Relaxed structures: amorphous Co60Fe19B16Si5

A learned potential made each cell by melting and quenching, and DFT then relaxed it at 0 K.

A cell of the glass, with its volume free (16 B, 60 Co, 19 Fe and 5 Si atoms), relaxed in r2SCAN:
100
Lattice="10.0739 0 0 0 10.0739 0 0 0 10.0739" pbc="T T T"
B 9.597 6.918 0.025
Fe 3.144 7.183 0.092
Co 0.643 0.184 0.211
Co 2.489 1.763 0.196
Co 6.302 5.132 0.619
B 4.307 5.471 0.618
Fe 2.459 4.239 0.706
B 6.423 9.176 0.691
B 1.903 8.744 0.821
Co 8.215 3.567 0.878
Co 6.817 1.216 1.095
Co 3.753 9.552 1.141
Co 1.267 6.451 1.297
B 6.221 3.146 1.396
Co 5.199 7.416 1.434
Co 8.52 6.115 1.501
Co 4.369 1.808 1.571
Co 0.014 8.265 1.621
Co 0.269 4.447 1.663
Co 0.508 2.127 1.891
Fe 8.966 0.267 1.958
Co 7.608 8.323 2.108
Fe 1.736 0.188 2.316
Co 4.535 4.104 2.263
B 6.594 6.372 2.286
Co 3.281 6.166 2.383
Co 5.708 9.795 2.531
Fe 8.188 2.418 2.931
Co 6.819 4.47 2.917
B 8.765 4.609 2.88
B 3.948 0.521 3.135
Co 5.905 2.044 3.346
Co 2.119 4.199 3.259
Si 1.752 7.925 3.274
B 6.044 7.938 3.323
Co 0.095 6.095 3.482
Co 3.975 8.466 3.47
B 1.684 2.099 3.553
Fe 9.71 8.866 3.843
Co 0.07 3.438 3.894
Co 5.244 6.167 3.923
Fe 7.789 6.689 3.914
Co 3.649 2.463 3.976
B 3.916 4.658 4.112
Fe 7.457 9.837 4.06
Co 9.99 1.127 4.198
Fe 2.356 0.2 4.563
Co 2.726 6.299 4.642
Co 8.241 4.425 4.89
Co 4.985 0.464 4.985
Co 5.602 3.822 5.077
Co 7.49 1.902 5.205
Co 5.838 8.1 5.348
Fe 0.877 4.973 5.444
B 9.11 6.229 5.407
Fe 0.689 7.529 5.501
Co 1.825 2.479 5.633
Co 8.248 8.06 5.728
Co 3.275 8.377 5.689
B 1 0.751 6.047
B 4.087 2.373 5.955
Co 3.223 4.276 5.998
Co 9.243 0.027 6.155
Co 9.585 2.801 6.172
Fe 4.472 6.321 6.387
Si 6.896 9.947 6.425
Fe 6.995 5.957 6.482
Co 3.096 0.691 6.808
Co 7.317 3.6 6.885
Co 5.619 1.759 7.098
Co 9.291 5.214 7.108
Co 1.334 9.093 7.061
Co 4.855 9.347 7.278
Si 1.516 6.374 7.423
Co 5.148 4.16 7.494
Fe 8.17 1.562 7.609
Fe 1.224 3.903 7.648
Co 9.346 7.481 7.68
Co 6.847 7.95 7.838
Co 0.801 1.511 7.95
Co 3.244 7.737 7.928
Fe 3.236 2.649 8.093
Si 9.502 9.722 8.39
B 6.838 4.629 8.635
Co 3.191 5.2 8.601
Co 8.842 3.646 8.672
Fe 5.341 6.238 8.843
Fe 6.856 0.091 8.933
Fe 2.681 9.803 9.02
Co 7.981 6.137 9.117
Co 6.617 2.697 9.221
Co 4.706 1.057 9.259
Co 0.972 7.984 9.282
Co 0.482 5.364 9.356
Co 4.965 8.608 9.411
Co 8.82 1.45 9.878
Si 0.567 2.973 9.855
Co 4.57 3.496 9.92
Co 8.445 8.527 9.92
B 6.717 7.495 10.068

A cell of the glass, with its volume free (16 B, 60 Co, 19 Fe and 5 Si atoms), relaxed in r2SCAN:
100
Lattice="10.0858 0 0 0 10.0858 0 0 0 10.0858" pbc="T T T"
B 6.823 9.752 0.246
Fe 9.132 7.967 0.411
B 6.177 3.401 0.493
Co 8.375 4.046 0.716
B 3.824 1.025 0.893
Co 1.934 1.802 0.909
Co 0.715 3.952 0.936
Co 7.05 1.594 1.045
Co 2.978 5.186 1.116
Co 5.602 5.274 1.238
Co 2.864 9.38 1.217
Co 9.464 1.875 1.294
Co 6.635 7.869 1.339
Co 0.431 9.77 1.532
Fe 4.17 7.39 1.59
Co 4.596 2.819 1.678
Co 9.539 5.838 1.693
Fe 1.453 7.486 1.813
Fe 5.444 10.076 1.858
Co 8.053 9.768 2.066
Co 7.046 3.467 2.455
Fe 2.245 3.325 2.687
Fe 7.404 5.917 2.685
Co 9.061 7.839 2.796
Co 3.348 1.072 2.888
Co 9.5 3.628 3.034
Co 1.301 5.443 3.028
Co 0.774 1.451 3.215
Co 8.033 1.618 3.355
Co 2.014 9.372 3.442
B 0.023 9.574 3.462
Co 5.638 1.684 3.637
Si 5.12 6.461 3.601
Fe 4.374 8.926 3.616
B 3.925 2.824 3.719
B 6.718 10.079 3.734
Fe 5.537 4.235 3.851
Co 2.839 7.037 3.865
Co 6.745 8.084 3.85
B 7.885 4.389 4.094
Co 9.355 5.804 4.171
Fe 3.324 4.778 4.488
Co 8.556 9.539 4.562
Co 0.475 7.876 4.675
Si 0.986 3.723 4.765
B 8.429 7.481 4.792
Co 2.404 1.913 5.028
Co 9.451 1.936 5.061
Co 7.011 5.924 5.205
B 5.903 9.351 5.207
Co 7.007 3.167 5.371
Co 0.713 0.066 5.464
Co 4.157 0.344 5.496
Co 1.258 5.821 5.538
Co 4.665 2.764 5.575
Co 2.521 8.598 5.633
Co 6.958 0.873 5.676
Co 5.021 7.6 5.66
Co 9.118 4.238 5.907
Co 7.364 8.409 6.342
B 8.885 0.231 6.387
Si 3.242 6.474 6.498
Co 9.195 6.559 6.51
Co 2.818 4.015 6.617
Fe 5.219 4.86 6.61
B 2.31 0.476 6.715
Co 0.975 2.462 6.884
Co 8.578 2.252 7.155
B 7.275 3.955 7.239
Co 3.55 1.898 7.437
Fe 5.334 9.573 7.414
Co 5.941 2.369 7.471
Si 7.082 6.373 7.511
Co 1.21 7.374 7.494
Co 0.707 4.878 7.634
Co 3.161 8.784 7.816
Co 0.428 0.381 7.852
Co 9.174 8.561 7.915
Fe 7.455 0.369 8
Co 4.909 6.969 8.138
Co 8.691 4.736 8.379
Co 2.923 5.41 8.472
B 9.498 6.686 8.546
Si 2.098 3.293 8.901
Co 6.185 4.713 8.91
Co 7.021 8.275 8.94
Fe 2.772 0.602 9.104
Fe 7.568 2.638 9.169
Fe 10.007 2.607 9.161
Fe 5.269 1.294 9.537
Co 4.276 3.479 9.49
Fe 1.103 8.751 9.491
B 4.414 5.705 9.709
Co 2.964 7.374 9.709
Co 8.797 0.153 9.799
Fe 0.915 5.991 9.847
Co 4.855 8.99 9.78
B 0.644 0.769 9.883
Fe 7.776 6.167 10.023
B 5.666 6.918 9.969

A cell of the glass, with its volume free (16 B, 60 Co, 19 Fe and 5 Si atoms), relaxed in r2SCAN:
100
Lattice="10.075 0 0 0 10.075 0 0 0 10.075" pbc="T T T"
B 0.005 9.393 0.025
Co 1.748 0.521 0.103
B 9.249 3.976 0.259
Co 5.7 9.902 0.275
Co 6.008 6.065 0.447
Co 8.366 0.512 0.583
Co 0.767 5.128 0.647
Fe 8.573 6.029 0.612
Co 1.295 7.835 0.656
Fe 4.006 1.584 0.971
Fe 2.829 3.934 1.08
Co 8.043 2.844 1.238
Co 5.774 3.752 1.42
Co 9.075 8.258 1.407
B 3.13 7.564 1.54
Fe 5.136 8.015 1.642
Co 0.665 2.569 1.726
B 7.168 7.265 1.778
B 2.149 1.279 2.02
B 0.11 6.62 2.031
Co 0.415 10.07 1.972
Fe 4.404 5.635 2.077
Co 2.914 9.427 2.105
B 4.841 10.004 2.061
Co 2.027 6.149 2.279
Co 6.096 1.43 2.381
Co 7.142 5.313 2.428
Fe 7.244 9.304 2.497
B 1.349 4.268 2.613
Si 4.174 3.234 2.82
Co 9.362 4.353 2.761
Co 9.058 1.525 2.988
Co 1.175 8.154 3.308
Co 3.751 1.172 3.374
Si 7.314 3.244 3.399
Co 8.632 6.996 3.355
Co 3.727 7.421 3.56
Fe 6.152 7.172 3.806
Co 1.523 0.652 3.926
Co 2.92 4.838 3.92
Co 5.197 9.494 3.962
Fe 5.481 4.788 4.191
Fe 0.524 5.74 4.185
Co 7.286 0.946 4.315
B 3.044 9.291 4.262
Fe 9.374 9.443 4.261
Fe 1.054 3.066 4.39
B 5.258 1.375 4.642
Co 7.707 5.08 4.963
Co 8.882 2.801 5.072
Fe 3.891 3.003 5.086
B 0.405 7.748 5.114
Co 7.236 8.88 5.168
Co 2.253 6.894 5.254
Co 6.416 2.763 5.516
Co 8.72 7.118 5.716
Co 3.541 0.727 5.817
Fe 4.21 5.9 5.826
Co 4.27 8.382 5.823
Co 0.337 1.022 5.862
Co 1.81 9.078 5.961
B 2.134 2.278 6.103
Co 9.743 4.833 6.096
Co 6.312 6.833 6.117
Fe 2.103 4.613 6.251
Co 5.857 0.355 6.359
Co 8.157 1.033 6.589
Si 9.687 9.026 6.76
Co 5.806 4.534 6.911
Si 8.025 3.698 7.079
Fe 0.653 6.733 7.05
Co 0.349 2.911 7.187
Co 3.71 3.008 7.328
Co 7.602 8.493 7.465
B 3.28 9.374 7.502
Co 3.026 7.12 7.646
Co 1.97 0.964 7.668
Co 6.121 2.356 7.778
B 3.848 5.078 7.771
Co 7.827 6.116 7.773
Fe 5.287 8.678 7.945
Co 5.372 6.295 8.303
Co 9.78 0.465 8.482
Co 4.396 0.819 8.455
Fe 1.427 8.728 8.491
Co 7.129 0.351 8.592
Co 9.672 4.902 8.586
Co 2.097 4.61 8.657
Co 8.444 2.393 8.914
Co 9.432 7.677 8.976
B 1.137 6.45 9.137
Si 2.806 2.419 9.26
Co 4.62 4.036 9.416
Fe 7.116 4.346 9.354
Co 0.597 2.714 9.533
B 5.154 7.722 9.709
Co 3.501 8.866 9.771
Fe 3.308 6.318 9.933
Co 7.183 8.138 9.897
Co 6.225 2.025 10.02

A cell of the glass, with its volume free (16 B, 60 Co, 19 Fe and 5 Si atoms), relaxed in r2SCAN:
100
Lattice="10.0729 0 0 0 10.0729 0 0 0 10.0729" pbc="T T T"
Co 8.055 4.926 0.195
Co 1.238 9.723 0.215
Co 7.027 7.137 0.265
B 8.565 3.047 0.637
Co 9.669 6.89 0.589
Co 4.637 6.472 0.737
Co 2.199 3.407 0.803
Co 5.576 0.487 0.941
B 6.926 9.099 0.873
Fe 4.869 3.246 0.959
Co 3.404 9.352 1.204
Co 1.569 5.854 1.549
B 1.462 8.01 1.476
B 8.102 6.258 1.742
Fe 7.887 0.87 1.815
Fe 1.93 1.376 1.859
Co 9.945 2.483 1.926
Co 5.489 8.158 2.022
Si 9.705 4.796 2.097
Co 6.167 5.427 2.112
Fe 9.956 9.839 2.084
Co 3.642 4.869 2.2
B 6.072 1.813 2.326
Co 7.397 3.418 2.255
Co 8.053 8.21 2.314
Co 3.208 7.34 2.527
B 3.233 2.915 2.561
Co 4.133 1.14 2.702
Co 1.553 3.794 3.202
Fe 0.194 7.538 3.182
Fe 1.984 9.342 3.15
B 4.149 9.279 3.167
Co 6.199 9.945 3.333
B 9.057 1.505 3.42
Fe 5.101 3.336 3.394
B 2.45 5.688 3.567
Co 8.27 5.684 3.588
Si 6.551 7.134 3.819
Co 0.872 1.305 4.058
Co 9.097 3.425 4.065
Si 8.43 9.677 4.087
Fe 7.151 1.894 4.241
Co 4.607 5.746 4.246
Fe 0.454 5.532 4.435
Co 2.98 2.316 4.599
Co 6.792 4.286 4.668
Co 2.286 7.39 4.731
Co 4.828 8.285 4.679
Co 8.546 7.546 4.986
Co 2.993 9.923 5.081
Fe 5.025 0.904 5.181
Co 0.456 9.277 5.242
Co 2.567 4.937 5.49
Fe 0.691 3.288 5.613
Co 9.052 1.226 5.731
Si 4.74 3.388 5.656
B 8.294 3.147 5.947
Co 6.942 9.698 5.965
Co 8.725 5.097 6.139
Co 0.424 7.064 6.223
Co 3.976 6.761 6.286
Co 6.445 7.264 6.259
B 2.69 3.166 6.357
Fe 1.606 1.166 6.491
Co 6.628 2.171 6.597
B 0.721 5.139 6.585
Co 6.096 4.896 6.781
Co 2.194 8.559 6.821
Co 4.67 9.033 6.967
Co 8.817 8.498 7.124
Fe 3.76 1.727 7.34
Co 3.942 4.461 7.541
Co 9.757 2.538 7.643
Co 2.21 6.228 7.722
Co 0.229 0.059 7.933
Co 7.991 0.759 7.95
Co 1.667 3.887 7.944
Co 7.392 6.192 8.095
Fe 7.854 3.706 8.186
Co 9.767 5.681 8.3
Co 6.851 8.586 8.333
Co 5.598 0.633 8.442
Fe 4.803 6.775 8.388
Si 5.416 2.948 8.458
Fe 0.681 7.945 8.644
Co 2.965 9.69 8.595
B 8.69 7.359 8.934
Co 1.549 1.783 9.085
B 3.323 3.18 9.108
Co 5.849 4.922 9.496
B 1.257 5.935 9.581
Co 4.933 8.721 9.65
Co 3.166 5.154 9.699
B 7.196 0.359 9.79
Co 9.378 1.394 9.857
Fe 0.163 3.931 9.859
Co 2.626 7.51 9.938
Fe 8.796 9.135 9.918
Fe 3.66 1.327 10.022
Co 6.908 2.355 10.035
